Relaxed structures from a DFT study of these cases:
- MoO2Cl2 adsorbed on a full inhibitor layer of butyltrihydroxysilane (bound by Si(nBu)(OH)3 + H* → SiC4H11O2* + H2O; 2.8 per nm²) on amorphous SiO2 with 4.1 OH per nm²
- the reaction [C4H10O2Si]H* + MoO2Cl2 → [C4H10O2Si]MoO2Cl* + HCl at a full inhibitor layer of butyltrihydroxysilane (bound by Si(nBu)(OH)3 + H* → SiC4H11O2* + H2O; 2.8 per nm²) on amorphous SiO2 with 4.1 OH per nm²
- the reaction O-H* + MoO2Cl2 → O-MoO2Cl* + HCl at a full inhibitor layer of butyltrihydroxysilane (bound by Si(nBu)(OH)3 + H* → SiC4H11O2* + H2O; 2.8 per nm²) on amorphous SiO2 with 4.1 OH per nm²
- MoO2Cl2 adsorbed on a full inhibitor layer of butyltrihydroxysilane (bound by Si(nBu)(OH)3 + H* → SiC4H11O2* + H2O; 2.8 per nm²), less one molecule per cell, on amorphous SiO2 with 4.1 OH per nm²
- the reaction O-H* + MoO2Cl2 → O-MoO2Cl* + HCl at a full inhibitor layer of butyltrihydroxysilane (bound by Si(nBu)(OH)3 + H* → SiC4H11O2* + H2O; 2.8 per nm²), less one molecule per cell, on amorphous SiO2 with 4.1 OH per nm²
- the reaction [C4H10O2Si]H* + MoO2Cl2 → [C4H10O2Si]MoO2Cl* + HCl at a full inhibitor layer of butyltrihydroxysilane (bound by Si(nBu)(OH)3 + H* → SiC4H11O2* + H2O; 2.8 per nm²), less one molecule per cell, on amorphous SiO2 with 4.1 OH per nm²

They can include metastable forms and reference structures, such as a clean host or a free molecule. Learned potentials proposed many of the starting structures, and made any amorphous part.

A slab (C12H42O66Si32), relaxed in r2SCAN+rVV10 with the first 34 atoms held:
152
Lattice="12.0481 0 0 -0.1842 12.0409 0 0 0 30" pbc="T T F"
H 6.495 8.504 6
H 1.397 2.37 6.221
H 5.891 4.253 6.189
H 11.44 11.547 6.235
O 0.269 11.591 6.618
O 0.771 2.226 6.933
O 8.161 3.645 7.092
H 10.633 4.226 7.212
Si 6.606 3.958 7.436
Si 6.571 8.685 7.449
Si 0.771 0.764 7.654
O 7.192 10.182 7.744
H 2.94 4.14 7.884
Si 9.444 3.98 8.027
O 5.941 2.668 8.148
O 7.549 7.546 8.092
O 5.076 8.57 8.086
O 2.237 0.405 8.21
O 6.488 5.182 8.481
O 9.145 0.083 8.704
O 11.695 0.874 8.784
O 9.067 5.368 8.81
O 3.884 10.753 8.875
O 9.703 2.679 8.951
Si 7.654 6.183 8.968
Si 7.948 10.878 9.001
Si 3.326 0.06 9.346
Si 10.2 1.178 9.301
Si 4.285 9.267 9.312
O 8.806 9.659 9.647
O 2.968 8.441 9.835
O 6.863 11.426 10.101
O 5.329 9.28 10.562
O 2.308 11.819 10.685
Si 3.011 4.309 9.336
O 3.018 5.903 9.503
O 4.476 1.162 9.662
Si 5.366 2.516 9.671
O 4.379 3.744 9.986
O 1.791 3.631 10.158
O 7.312 6.467 10.519
Si 2.832 7.037 10.608
O 6.538 2.636 10.811
O 10.341 1.082 10.898
Si 9.195 9.487 11.214
O 1.399 6.816 11.332
O 10.681 10.029 11.441
O 11.743 3.259 11.57
O 4.115 7.055 11.631
Si 1.312 3.34 11.684
O 9.012 7.98 11.736
Si 7.099 11.496 11.704
O 9.067 3.172 11.82
Si 10.48 2.328 11.921
Si 4.97 8.427 11.929
O 7.969 0.864 12.03
Si 7.61 2.432 12.014
Si 7.675 7.088 11.961
Si 1.999 0.323 12.121
O 8.164 10.361 12.106
O 2.005 1.95 12.18
O 0.3 11.875 12.313
O 6.403 7.961 12.519
O 1.692 4.601 12.657
Si 11.452 10.611 12.734
O 5.844 11.355 12.712
Si 1.147 6.137 12.801
O 3.984 9.301 12.864
O 8.008 5.956 13.036
O 0.356 9.392 13.192
O 2.719 11.661 13.275
O 10.72 1.789 13.408
O 11.689 6.143 13.408
O 7.163 2.765 13.533
H 4.706 5.787 13.478
H 9.333 3.878 13.686
O 1.926 7.194 13.784
O 10.38 11.183 13.827
Si 3.346 10.318 13.958
O 5.094 5.227 14.156
Si 1.125 8.526 14.33
H 7.937 10.32 14.424
Si 5.928 11.331 14.369
Si 10.319 0.635 14.467
O 9.345 4.289 14.559
Si 8.549 5.708 14.551
O 8.766 0.902 14.814
O 6.213 0.793 14.921
Si 7.435 1.849 14.875
O 2.256 9.543 14.884
O 7.085 10.325 14.871
O 4.526 10.781 14.938
Si 11.271 6.566 14.967
O 9.665 6.816 14.976
H 2.267 1.455 15.058
H 5.838 8.23 15.099
O 1.496 2.01 15.193
H 4.164 7.766 15.334
O -0.027 7.988 15.319
Si 5.68 5.883 15.532
O 7.319 5.767 15.585
C 5.173 7.645 15.742
O 11.232 0.741 15.776
H 11.813 4.59 16.131
O 11.812 5.566 16.081
O 7.423 2.742 16.188
Si 0.443 1.609 16.379
H 4.291 4.61 16.736
O 5.201 4.913 16.779
O 11.904 3.042 16.88
H 5.355 9.293 17.125
C 5.21 8.208 17.173
H 7.934 9.833 17.177
H 1.51 11.745 17.184
H 10.998 3.113 17.253
H 3.085 8.356 17.408
H 6.85 0.012 17.478
H 9.408 4.615 17.637
C 1.231 0.568 17.683
Si 7.994 2.844 17.725
O 9.438 3.657 17.718
H 6.073 7.814 17.723
H 9.249 0.791 17.804
H 9.349 10.606 17.886
H 6.227 4.132 18.044
H 3.755 6.843 17.992
C 3.932 7.923 17.954
H 2.055 1.123 18.146
C 8.434 10.057 18.121
H 11.274 11.612 18.275
C 8.422 1.184 18.409
C 7.277 0.165 18.477
O 6.891 3.66 18.578
H 8.733 9.11 18.575
C 0.259 0.067 18.756
C 7.518 10.85 19.045
H 6.47 0.577 19.092
H 1.129 10.289 19.176
H 6.622 10.255 19.248
H 11.89 0.919 19.306
H 8.838 1.335 19.412
C 3.974 8.485 19.367
H 4.126 9.568 19.351
C 0.714 11.134 19.738
H 4.793 8.044 19.941
H 3.046 8.288 19.906
H 8.008 11.009 20.012
H 1.563 11.62 20.23
H 10.927 10.129 20.299
C 11.773 10.628 20.778
H 11.374 11.452 21.373
H 0.189 9.915 21.461

A slab (C12Cl2H42MoO68Si32), relaxed in r2SCAN+rVV10 with the first 34 atoms held:
157
Lattice="12.0481 0 0 -0.1842 12.0409 0 0 0 27.5" pbc="T T F"
H 6.495 8.504 6
H 1.397 2.37 6.221
H 5.891 4.253 6.189
H 11.44 11.547 6.235
O 0.269 11.591 6.618
O 0.771 2.226 6.933
O 8.161 3.645 7.092
H 10.633 4.226 7.212
Si 6.606 3.958 7.436
Si 6.571 8.685 7.449
Si 0.771 0.764 7.654
O 7.192 10.182 7.743
H 2.94 4.14 7.884
Si 9.444 3.98 8.027
O 5.941 2.668 8.148
O 7.549 7.546 8.092
O 5.076 8.57 8.086
O 2.237 0.405 8.21
O 6.488 5.182 8.481
O 9.145 0.083 8.704
O 11.695 0.874 8.784
O 9.067 5.368 8.81
O 3.884 10.753 8.875
O 9.703 2.679 8.951
Si 7.654 6.183 8.968
Si 7.948 10.878 9
Si 3.326 0.06 9.347
Si 10.2 1.178 9.301
Si 4.285 9.267 9.312
O 8.806 9.659 9.647
O 2.968 8.441 9.835
O 6.863 11.426 10.101
O 5.329 9.28 10.562
O 2.308 11.819 10.685
Si 3.021 4.317 9.321
O 3.025 5.91 9.464
O 4.476 1.163 9.66
Si 5.363 2.518 9.672
O 4.376 3.746 9.989
O 1.783 3.643 10.119
O 7.31 6.466 10.515
Si 2.851 7.028 10.588
O 6.526 2.636 10.823
O 10.324 1.082 10.9
Si 9.183 9.484 11.223
O 1.413 6.786 11.306
O 11.723 3.27 11.501
O 10.656 10.041 11.503
Si 1.293 3.329 11.626
O 4.133 7.038 11.59
O 9.003 7.973 11.742
Si 7.086 11.497 11.707
O 9.048 3.179 11.832
Si 10.466 2.348 11.895
Si 4.973 8.4 11.928
O 7.952 0.867 12.047
Si 7.592 2.434 12.032
Si 7.659 7.082 11.96
Si 2.008 0.31 12.129
O 1.989 1.947 12.135
O 8.154 10.364 12.114
O 0.309 11.86 12.315
O 6.414 7.973 12.521
O 1.66 4.565 12.643
O 5.835 11.351 12.717
Si 1.151 6.118 12.771
Si 11.453 10.621 12.78
O 3.997 9.249 12.892
O 7.97 5.927 13.025
O 2.738 11.597 13.23
O 0.308 9.374 13.261
O 10.757 1.844 13.388
O 11.674 6.139 13.354
O 7.152 2.772 13.557
H 9.32 3.894 13.754
O 1.915 7.172 13.76
O 10.45 11.248 13.916
Si 3.354 10.287 13.96
Si 1.135 8.492 14.347
H 7.903 10.242 14.355
Si 5.927 11.311 14.373
Si 10.361 0.722 14.48
O 4.988 5.243 14.513
H 1.924 2.51 14.607
O 9.296 4.326 14.617
H 4.035 5.093 14.554
Si 8.472 5.743 14.554
O 8.809 0.971 14.813
O 6.247 0.765 14.944
O 1.629 1.63 14.862
Si 7.434 1.851 14.895
Si 11.205 6.571 14.88
O 9.618 6.862 14.9
O 2.262 9.51 14.893
O 7.089 10.305 14.864
O 4.524 10.769 14.942
O -0.005 7.889 15.336
O 2.289 4.675 15.592
O 7.281 5.84 15.606
H 5.68 8.283 15.646
O 11.248 0.996 15.805
H 10.95 4.62 15.875
O 11.58 5.359 15.933
Si 5.659 5.865 15.863
H 4.052 7.688 15.901
Si 0.731 1.476 16.213
O 7.44 2.711 16.237
C 5.088 7.581 16.246
H 1.935 11.625 16.738
O 0.522 2.96 16.87
H 7.657 11.765 17.026
H 10.311 2.375 17.056
Mo 1.54 4.559 17.118
O 5.465 4.89 17.176
H 7.937 9.275 17.177
C 1.467 0.223 17.346
H 11.692 10.857 17.414
H 9.486 0.081 17.498
O 9.788 3.072 17.481
H 4.587 4.66 17.51
H 3.838 9.627 17.491
H 9.647 9.58 17.459
H 5.527 10.069 17.566
Si 8.145 2.768 17.716
C 5.165 7.955 17.731
Cl 1.621 6.784 17.765
C 8.292 11.959 17.895
H 2.139 0.744 18.039
C 4.777 9.402 18.009
C 8.68 9.461 17.955
O 2.787 4.002 18.114
H 6.174 7.772 18.119
C 0.291 11.388 18.121
H 6.825 4.473 18.163
H 10.658 3.849 18.323
H 4.502 7.295 18.301
H 1.675 9.777 18.403
O 7.633 4.054 18.527
C 7.978 1.169 18.63
H 8.742 8.573 18.587
H 11.672 12.013 18.729
C 8.321 10.704 18.761
H 6.926 1.04 18.911
H 11.478 8.87 19.036
C 0.991 10.374 19.018
Cl 11.566 4.63 19.054
H 7.342 10.573 19.233
C 4.627 9.684 19.497
H 8.52 1.294 19.576
H 9.038 10.846 19.577
C 0.021 9.454 19.744
H 4.422 10.738 19.692
H 1.618 10.907 19.74
H 3.806 9.1 19.92
H 5.534 9.412 20.044
H 0.548 8.75 20.39
H 11.376 10.025 20.368

A slab (C12ClH41MoO68Si32), relaxed in r2SCAN+rVV10 with the first 34 atoms held:
155
Lattice="12.0481 0 0 -0.1842 12.0409 0 0 0 27.5" pbc="T T F"
H 6.495 8.504 6
H 1.397 2.37 6.221
H 5.891 4.253 6.189
H 11.44 11.547 6.235
O 0.269 11.591 6.618
O 0.771 2.226 6.933
O 8.161 3.645 7.092
H 10.633 4.226 7.212
Si 6.606 3.958 7.436
Si 6.571 8.685 7.449
Si 0.771 0.764 7.654
O 7.192 10.182 7.743
H 2.94 4.14 7.884
Si 9.444 3.98 8.027
O 5.941 2.668 8.148
O 7.549 7.546 8.092
O 5.076 8.57 8.086
O 2.237 0.405 8.21
O 6.488 5.182 8.481
O 9.145 0.083 8.704
O 11.695 0.874 8.784
O 9.067 5.368 8.81
O 3.884 10.753 8.875
O 9.703 2.679 8.951
Si 7.654 6.183 8.968
Si 7.948 10.878 9
Si 3.326 0.06 9.347
Si 10.2 1.178 9.301
Si 4.285 9.267 9.312
O 8.806 9.659 9.647
O 2.968 8.441 9.835
O 6.863 11.426 10.101
O 5.329 9.28 10.562
O 2.308 11.819 10.685
Si 3.032 4.304 9.324
O 3.009 5.896 9.471
O 4.472 1.167 9.664
Si 5.371 2.515 9.671
O 4.397 3.753 9.989
O 1.818 3.58 10.122
O 7.304 6.466 10.512
Si 2.843 7.024 10.588
O 6.547 2.623 10.806
O 10.348 1.09 10.9
Si 9.187 9.487 11.222
O 1.405 6.759 11.306
O 11.74 3.286 11.507
O 10.656 10.037 11.533
Si 1.312 3.311 11.631
O 4.131 7.037 11.584
O 9.015 7.973 11.72
Si 7.089 11.5 11.709
O 9.063 3.17 11.848
Si 10.49 2.35 11.903
Si 7.67 7.089 11.948
Si 4.98 8.393 11.926
O 7.979 0.86 12.037
Si 7.601 2.424 12.026
Si 2.012 0.27 12.141
O 8.145 10.353 12.114
O 1.95 1.914 12.198
O 0.334 11.783 12.367
O 6.424 7.973 12.514
O 1.731 4.544 12.63
O 5.844 11.379 12.729
Si 1.196 6.091 12.785
Si 11.425 10.589 12.841
O 4.026 9.238 12.911
O 8.013 5.955 13.013
O 2.776 11.577 13.218
O 10.819 1.83 13.383
O 0.196 9.313 13.394
O 7.115 2.769 13.53
O 11.76 6.028 13.455
H 9.257 3.936 13.635
O 1.964 7.2 13.708
O 10.415 11.263 13.942
Si 3.378 10.276 13.972
H 7.877 10.216 14.29
H 1.752 2.221 14.383
H 4.056 5.291 14.44
Si 1.146 8.447 14.388
Si 5.941 11.344 14.388
Si 10.362 0.748 14.494
O 9.26 4.298 14.532
O 5.019 5.329 14.451
Si 8.515 5.747 14.539
O 8.822 1.05 14.815
Si 7.43 1.907 14.902
O 9.702 6.806 14.939
O 2.266 9.503 14.889
O 7.122 10.355 14.871
O 6.263 0.792 14.971
O 1.758 1.471 14.985
Si 11.275 6.44 14.981
O 4.54 10.783 14.953
O 0.134 7.728 15.442
O 2.213 5.032 15.575
O 7.31 5.913 15.567
H 5.736 8.369 15.646
O 11.268 1.004 15.812
Si 5.689 5.941 15.809
H 4.096 7.779 15.8
O 11.56 5.233 16.055
O 7.415 2.798 16.218
C 5.112 7.656 16.196
Si 0.759 1.377 16.26
H 10.82 4.645 16.347
H 1.938 11.536 16.841
H 10.386 2.599 16.928
O 0.626 2.89 16.922
H 7.824 0 17.136
Mo 1.605 4.479 17.059
O 5.48 4.982 17.121
O 9.867 3.364 17.205
C 1.429 0.116 17.422
H 4.631 4.576 17.351
H 7.78 9.535 17.386
H 11.659 10.742 17.372
H 9.514 0.202 17.531
H 3.783 9.667 17.487
Si 8.292 3.032 17.6
H 5.47 10.112 17.559
C 5.116 7.994 17.693
H 9.499 9.705 17.71
O 2.996 3.924 17.851
C 8.51 0.171 17.972
C 4.726 9.436 17.995
H 6.891 4.665 18.054
H 6.105 7.793 18.122
C 0.217 11.261 18.123
H 2.054 0.63 18.162
H 4.426 7.322 18.217
C 8.512 9.698 18.18
O 7.767 4.352 18.353
H 1.561 9.62 18.444
Cl 1.054 6.171 18.471
C 8.183 1.505 18.65
H 11.563 11.87 18.706
H 8.476 8.843 18.858
C 8.246 11.01 18.906
H 7.162 1.47 19.048
H 11.333 8.761 19.032
C 0.875 10.235 19.038
H 7.255 10.986 19.37
H 8.831 1.656 19.522
C 4.592 9.695 19.488
C -0.133 9.343 19.748
H 4.348 10.739 19.698
H 8.963 11.141 19.725
H 1.496 10.759 19.773
H 3.804 9.075 19.922
H 5.522 9.457 20.012
H 11.215 9.936 20.341
H 0.362 8.641 20.421
